Relaxed surfaces of YVW2O8 (P2/c)

Miller indices refer to the conventional cell with roughly a = 5.3 Å, b = 5.8 Å, c = 10.9 Å, beta = 116.3°. A slab's termination, or an adsorbate's site, needn't be the most stable one. Unless it was free, the lattice is the bulk crystal's, which may come from another functional.

A (010) slab with CO added as an adsorbate (1 C, 65 O, 8 V, 16 W and 8 Y atoms, net moment 32 μB), relaxed in r2SCAN+U with the first 32 atoms held:
98
Lattice="-10.4366 0 0 -4.7274 -9.6702 0 0 0 25.326" pbc="T T F"
O -8.22 -3.714 6.38
O -3.003 -3.713 6.38
O -9.86 -1.017 6.44
O -4.64 -1.017 6.44
O -9.986 -6.087 6.514
O -4.767 -6.087 6.513
O -12.68 -8.335 6.651
O -7.461 -8.334 6.654
Y -11.521 -2.319 6.682
Y -6.301 -2.318 6.683
V -11.181 -7.097 7.464
V -5.963 -7.097 7.462
W -13.615 -9.518 7.586
W -8.397 -9.518 7.586
W -8.985 -4.802 7.559
W -3.767 -4.803 7.559
O -10.779 -3.879 7.89
O -5.561 -3.879 7.89
O -7.32 -1.029 7.97
O -2.1 -1.029 7.97
O -12.662 -5.961 8.119
O -7.444 -5.961 8.12
O -10.112 -8.565 8.198
O -4.894 -8.565 8.198
O -10.053 -5.913 9.066
O -4.834 -5.912 9.065
O -8.126 -3.781 9.185
O -2.908 -3.781 9.185
O -9.983 -1.162 9.208
O -4.767 -1.164 9.207
O -12.809 -8.782 9.297
O -7.593 -8.785 9.299
W -11.669 -4.765 9.548
W -6.45 -4.764 9.547
W -6.366 -0.143 9.609
W -1.147 -0.141 9.611
Y -8.812 -7.289 10.3
Y -3.595 -7.29 10.292
V -9.054 -2.425 10.472
V -3.832 -2.425 10.474
O -10.715 -3.495 10.628
O -5.502 -3.491 10.632
O -7.343 -1.421 10.662
O -2.125 -1.421 10.659
O -12.157 -6.017 10.791
O -6.938 -6.017 10.787
O -10.652 -8.522 10.86
O -5.432 -8.522 10.862
O -3.068 -3.682 11.947
O -8.283 -3.689 11.957
O -9.8 -1.183 12.026
O -4.572 -1.172 12.036
O -4.483 -6.253 12.145
O -13.083 -8.333 12.19
O -7.864 -8.321 12.194
O -9.713 -6.253 12.163
V -11.417 -7.272 12.342
V -6.199 -7.258 12.349
Y -6.44 -2.452 12.521
Y -1.237 -2.457 12.525
W -8.721 -4.978 13.204
W -3.504 -4.982 13.2
W -14.041 -9.602 13.268
W -8.812 -9.591 13.281
O -10.436 -3.939 13.532
O -5.188 -3.919 13.544
O -10.502 -8.623 13.629
O -5.274 -8.613 13.635
O -12.372 -6.015 13.622
O -7.112 -5.988 13.596
O -7.703 -1.091 13.752
O -2.469 -1.072 13.753
O -7.735 -3.738 14.615
O -2.499 -3.72 14.607
O -10.305 -1.126 14.699
O -5.084 -1.13 14.699
O -9.686 -5.864 14.835
O -4.475 -5.868 14.839
O -13.145 -8.721 14.922
O -7.932 -8.714 14.937
W -11.234 -4.67 15.24
W -6.016 -4.672 15.241
W -11.352 -9.642 15.256
W -6.137 -9.63 15.263
V -8.811 -2.261 15.333
V -3.592 -2.264 15.341
Y -13.873 -7.146 16.117
Y -8.677 -7.125 16.169
O -10.303 -3.509 16.199
O -5.08 -3.509 16.195
O -7.625 -1.263 16.3
O -2.407 -1.254 16.302
O -10.604 -8.552 16.437
O -5.357 -8.544 16.436
O -12.224 -5.829 16.398
O -7.002 -5.834 16.381
C -9.841 -5.87 18.31
O -10.313 -5.308 19.159

A (010) slab with H2O added as an adsorbate (2 H, 65 O, 8 V, 16 W and 8 Y atoms, net moment 32 μB), relaxed in r2SCAN+U with the first 32 atoms held:
99
Lattice="-10.4366 0 0 -4.7274 -9.6702 0 0 0 25.326" pbc="T T F"
O -8.22 -3.714 6.38
O -3.003 -3.713 6.38
O -9.86 -1.017 6.44
O -4.64 -1.017 6.44
O -9.986 -6.087 6.514
O -4.767 -6.087 6.513
O -12.68 -8.335 6.651
O -7.461 -8.334 6.654
Y -11.521 -2.319 6.682
Y -6.301 -2.318 6.683
V -11.181 -7.097 7.464
V -5.963 -7.097 7.462
W -13.615 -9.518 7.586
W -8.397 -9.518 7.586
W -8.985 -4.802 7.559
W -3.767 -4.803 7.559
O -10.779 -3.879 7.89
O -5.561 -3.879 7.89
O -7.32 -1.029 7.97
O -2.1 -1.029 7.97
O -12.662 -5.961 8.119
O -7.444 -5.961 8.12
O -10.112 -8.565 8.198
O -4.894 -8.565 8.198
O -10.053 -5.913 9.066
O -4.834 -5.912 9.065
O -8.126 -3.781 9.185
O -2.908 -3.781 9.185
O -9.983 -1.162 9.208
O -4.767 -1.164 9.207
O -12.809 -8.782 9.297
O -7.593 -8.785 9.299
W -11.668 -4.765 9.55
W -6.449 -4.761 9.547
W -6.365 -0.142 9.608
W -1.146 -0.142 9.605
Y -8.814 -7.289 10.302
Y -3.595 -7.29 10.296
V -9.051 -2.425 10.477
V -3.835 -2.42 10.474
O -10.706 -3.501 10.626
O -5.495 -3.49 10.625
O -2.124 -1.428 10.648
O -7.34 -1.422 10.663
O -10.655 -8.517 10.85
O -12.159 -6.014 10.796
O -6.935 -6.017 10.783
O -5.428 -8.527 10.859
O -8.269 -3.691 11.984
O -3.061 -3.701 11.96
O -9.818 -1.176 12.001
O -4.563 -1.156 12.025
O -13.09 -8.332 12.201
O -7.857 -8.311 12.201
O -9.71 -6.255 12.171
O -4.478 -6.27 12.167
V -11.422 -7.276 12.344
V -6.194 -7.258 12.335
Y -6.409 -2.428 12.524
Y -1.244 -2.435 12.509
W -8.71 -4.985 13.215
W -3.506 -4.981 13.218
W -14.081 -9.598 13.256
W -8.828 -9.561 13.291
O -5.239 -3.983 13.5
O -10.451 -3.939 13.514
O -10.552 -8.65 13.59
O -7.082 -5.97 13.579
O -5.292 -8.592 13.65
O -12.32 -5.996 13.664
O -7.766 -1.121 13.741
O -2.467 -1.05 13.72
O -2.523 -3.733 14.604
O -5.137 -1.172 14.634
O -7.775 -3.76 14.664
O -10.359 -1.142 14.665
O -9.672 -5.864 14.837
O -13.191 -8.735 14.921
O -8.001 -8.74 14.945
O -4.378 -5.844 14.891
W -6.211 -9.663 15.248
W -6.074 -4.751 15.204
W -11.233 -4.682 15.164
W -6.673 -0.02 15.222
V -8.861 -2.265 15.322
V -3.663 -2.301 15.345
Y -3.555 -7.248 16.148
O -5.121 -3.49 16.097
O -10.405 -3.5 16.167
Y -8.777 -7.12 16.34
O -6.901 -5.962 16.314
O -7.682 -1.276 16.296
O -2.483 -1.273 16.294
O -10.654 -8.597 16.38
O -5.386 -8.608 16.44
O -12.195 -5.905 16.545
H -11.45 -6.142 17.182
O -9.95 -6.273 17.908
H -9.791 -5.48 18.425

A (010) slab with H2O added as an adsorbate (2 H, 65 O, 8 V, 16 W and 8 Y atoms, net moment 32 μB), relaxed in r2SCAN+U with the first 32 atoms held:
99
Lattice="-10.4366 0 0 -4.7274 -9.6702 0 0 0 25.326" pbc="T T F"
O -8.22 -3.714 6.38
O -3.003 -3.713 6.38
O -9.86 -1.017 6.44
O -4.64 -1.017 6.44
O -9.986 -6.087 6.514
O -4.767 -6.087 6.513
O -12.68 -8.335 6.651
O -7.461 -8.334 6.654
Y -11.521 -2.319 6.682
Y -6.301 -2.318 6.683
V -11.181 -7.097 7.464
V -5.963 -7.097 7.462
W -13.615 -9.518 7.586
W -8.397 -9.518 7.586
W -8.985 -4.802 7.559
W -3.767 -4.803 7.559
O -10.779 -3.879 7.89
O -5.561 -3.879 7.89
O -7.32 -1.029 7.97
O -2.1 -1.029 7.97
O -12.662 -5.961 8.119
O -7.444 -5.961 8.12
O -10.112 -8.565 8.198
O -4.894 -8.565 8.198
O -10.053 -5.913 9.066
O -4.834 -5.912 9.065
O -8.126 -3.781 9.185
O -2.908 -3.781 9.185
O -9.983 -1.162 9.208
O -4.767 -1.164 9.207
O -12.809 -8.782 9.297
O -7.593 -8.785 9.299
W -11.669 -4.765 9.549
W -6.45 -4.764 9.546
W -6.365 -0.142 9.608
W -1.146 -0.14 9.608
Y -8.814 -7.29 10.302
Y -3.594 -7.289 10.294
V -9.054 -2.426 10.474
V -3.832 -2.424 10.474
O -10.712 -3.497 10.627
O -5.497 -3.492 10.626
O -7.343 -1.423 10.66
O -2.125 -1.423 10.655
O -12.158 -6.014 10.795
O -6.939 -6.015 10.785
O -10.654 -8.521 10.855
O -5.431 -8.523 10.858
O -8.278 -3.695 11.967
O -3.063 -3.691 11.953
O -9.807 -1.181 12.017
O -4.567 -1.17 12.034
O -13.084 -8.333 12.196
O -7.862 -8.32 12.197
O -9.714 -6.256 12.17
O -4.482 -6.262 12.154
V -11.419 -7.274 12.344
V -6.199 -7.256 12.342
Y -6.431 -2.446 12.516
Y -1.238 -2.445 12.519
W -8.718 -4.982 13.214
W -3.508 -4.981 13.206
W -14.057 -9.6 13.264
W -8.817 -9.583 13.285
O -10.447 -3.941 13.523
O -5.212 -3.946 13.521
O -10.52 -8.637 13.611
O -5.29 -8.613 13.628
O -7.099 -5.981 13.594
O -12.357 -6.013 13.654
O -7.725 -1.107 13.744
O -2.475 -1.075 13.753
O -7.758 -3.75 14.635
O -2.522 -3.734 14.615
O -10.327 -1.132 14.686
O -5.099 -1.146 14.679
O -9.686 -5.87 14.838
O -13.164 -8.732 14.915
O -7.956 -8.72 14.942
O -4.453 -5.865 14.852
W -11.372 -9.665 15.239
W -11.243 -4.677 15.21
W -6.03 -4.692 15.229
W -6.156 -9.63 15.259
V -8.833 -2.265 15.324
V -3.608 -2.265 15.344
Y -13.865 -7.156 16.12
Y -8.695 -7.122 16.231
O -10.337 -3.519 16.194
O -5.096 -3.495 16.156
O -7.647 -1.274 16.295
O -2.426 -1.251 16.304
O -10.638 -8.562 16.408
O -5.353 -8.552 16.425
O -6.985 -5.859 16.369
O -12.189 -5.851 16.473
H -10.95 -6.122 17.51
O -10.036 -6.175 17.945
H -9.844 -5.268 18.21

A (010) slab with H2O added as an adsorbate (2 H, 65 O, 8 V, 16 W and 8 Y atoms, net moment 32 μB), relaxed in r2SCAN+U with the first 32 atoms held:
99
Lattice="-10.4366 0 0 -4.7274 -9.6702 0 0 0 25.326" pbc="T T F"
O -8.22 -3.714 6.38
O -3.003 -3.713 6.38
O -9.86 -1.017 6.44
O -4.64 -1.017 6.44
O -9.986 -6.087 6.514
O -4.767 -6.087 6.513
O -12.68 -8.335 6.651
O -7.461 -8.334 6.654
Y -11.521 -2.319 6.682
Y -6.301 -2.318 6.683
V -11.181 -7.097 7.464
V -5.963 -7.097 7.462
W -13.615 -9.518 7.586
W -8.397 -9.518 7.586
W -8.985 -4.802 7.559
W -3.767 -4.803 7.559
O -10.779 -3.879 7.89
O -5.561 -3.879 7.89
O -7.32 -1.029 7.97
O -2.1 -1.029 7.97
O -12.662 -5.961 8.119
O -7.444 -5.961 8.12
O -10.112 -8.565 8.198
O -4.894 -8.565 8.198
O -10.053 -5.913 9.066
O -4.834 -5.912 9.065
O -8.126 -3.781 9.185
O -2.908 -3.781 9.185
O -9.983 -1.162 9.208
O -4.767 -1.164 9.207
O -12.809 -8.782 9.297
O -7.593 -8.785 9.299
W -11.669 -4.766 9.55
W -6.449 -4.762 9.547
W -6.366 -0.143 9.608
W -1.146 -0.142 9.605
Y -8.815 -7.29 10.302
Y -3.595 -7.29 10.297
V -9.052 -2.426 10.476
V -3.835 -2.421 10.475
O -10.707 -3.501 10.626
O -5.496 -3.49 10.625
O -2.125 -1.428 10.649
O -7.341 -1.423 10.663
O -10.657 -8.517 10.85
O -12.16 -6.014 10.796
O -6.936 -6.018 10.783
O -5.429 -8.527 10.859
O -8.272 -3.694 11.983
O -3.062 -3.702 11.961
O -9.82 -1.178 11.999
O -4.565 -1.159 12.025
O -13.093 -8.335 12.201
O -7.861 -8.313 12.202
O -9.713 -6.258 12.171
O -4.48 -6.273 12.169
V -11.425 -7.277 12.344
V -6.197 -7.26 12.334
Y -6.413 -2.432 12.524
Y -1.244 -2.437 12.511
W -8.713 -4.988 13.216
W -3.509 -4.983 13.219
W -14.085 -9.601 13.255
W -8.832 -9.564 13.29
O -5.241 -3.986 13.499
O -10.453 -3.942 13.518
O -10.556 -8.652 13.59
O -5.296 -8.597 13.648
O -7.085 -5.973 13.58
O -12.323 -5.999 13.666
O -7.771 -1.127 13.74
O -2.472 -1.055 13.721
O -2.525 -3.739 14.61
O -5.14 -1.176 14.633
O -7.776 -3.761 14.662
O -10.364 -1.147 14.662
O -9.676 -5.871 14.836
O -13.195 -8.739 14.919
O -8.004 -8.743 14.947
O -4.384 -5.848 14.891
W -6.215 -9.666 15.248
W -6.076 -4.753 15.205
W -11.236 -4.686 15.167
W -6.676 -0.022 15.221
V -8.862 -2.266 15.317
V -3.667 -2.304 15.346
Y -3.555 -7.251 16.147
O -5.124 -3.493 16.098
O -10.403 -3.509 16.171
Y -8.779 -7.124 16.343
O -6.909 -5.96 16.314
O -7.685 -1.278 16.295
O -2.484 -1.278 16.294
O -10.655 -8.605 16.381
O -5.389 -8.611 16.438
O -12.188 -5.923 16.548
H -11.44 -6.162 17.188
O -9.969 -6.316 17.923
H -9.845 -5.545 18.48

A (010) slab (64 O, 8 V, 16 W and 8 Y atoms, net moment 32 μB), relaxed in r2SCAN+U with the first 32 atoms held:
96
Lattice="-10.4366 0 0 -4.7274 -9.6702 0 0 0 25.326" pbc="T T F"
O -8.22 -3.714 6.38
O -3.003 -3.713 6.38
O -9.86 -1.017 6.44
O -4.64 -1.017 6.44
O -9.986 -6.087 6.514
O -4.767 -6.087 6.513
O -12.68 -8.335 6.651
O -7.461 -8.334 6.654
Y -11.521 -2.319 6.682
Y -6.301 -2.318 6.683
V -11.181 -7.097 7.464
V -5.963 -7.097 7.462
W -13.615 -9.518 7.586
W -8.397 -9.518 7.586
W -8.985 -4.802 7.559
W -3.767 -4.803 7.559
O -10.779 -3.879 7.89
O -5.561 -3.879 7.89
O -7.32 -1.029 7.97
O -2.1 -1.029 7.97
O -12.662 -5.961 8.119
O -7.444 -5.961 8.12
O -10.112 -8.565 8.198
O -4.894 -8.565 8.198
O -10.053 -5.913 9.066
O -4.834 -5.912 9.065
O -8.126 -3.781 9.185
O -2.908 -3.781 9.185
O -9.983 -1.162 9.208
O -4.767 -1.164 9.207
O -12.809 -8.782 9.297
O -7.593 -8.785 9.299
W -11.668 -4.765 9.548
W -6.451 -4.765 9.548
W -6.366 -0.142 9.61
W -1.147 -0.141 9.61
Y -8.812 -7.289 10.298
Y -3.594 -7.289 10.295
V -9.053 -2.425 10.472
V -3.834 -2.427 10.471
O -10.716 -3.493 10.627
O -5.503 -3.491 10.629
O -7.344 -1.421 10.661
O -2.126 -1.421 10.658
O -12.156 -6.017 10.789
O -6.938 -6.017 10.788
O -10.651 -8.523 10.862
O -5.433 -8.522 10.862
O -3.071 -3.684 11.949
O -8.284 -3.688 11.955
O -9.796 -1.181 12.032
O -4.573 -1.178 12.03
O -13.08 -8.329 12.192
O -7.865 -8.324 12.19
O -9.71 -6.254 12.162
O -4.486 -6.256 12.152
V -11.415 -7.265 12.343
V -6.199 -7.26 12.348
Y -6.446 -2.453 12.522
Y -1.237 -2.456 12.522
W -8.725 -4.975 13.207
W -3.508 -4.98 13.203
W -14.034 -9.599 13.271
W -8.814 -9.597 13.271
O -10.44 -3.942 13.525
O -5.208 -3.934 13.533
O -10.491 -8.614 13.634
O -5.273 -8.614 13.634
O -12.36 -6.001 13.61
O -7.124 -5.995 13.605
O -7.69 -1.077 13.752
O -2.471 -1.071 13.752
O -7.74 -3.731 14.615
O -2.514 -3.719 14.608
O -10.297 -1.122 14.703
O -5.08 -1.124 14.7
O -9.683 -5.861 14.846
O -4.471 -5.868 14.844
O -13.142 -8.712 14.928
O -7.925 -8.708 14.93
W -11.243 -4.671 15.237
W -6.024 -4.678 15.238
W -11.348 -9.634 15.26
W -6.131 -9.633 15.261
V -8.811 -2.26 15.348
V -3.595 -2.261 15.348
Y -13.88 -7.147 16.134
Y -8.666 -7.147 16.14
O -10.306 -3.497 16.178
O -5.09 -3.503 16.181
O -7.62 -1.253 16.302
O -2.405 -1.25 16.303
O -10.587 -8.544 16.439
O -5.364 -8.544 16.439
O -12.226 -5.838 16.377
O -7.009 -5.844 16.38
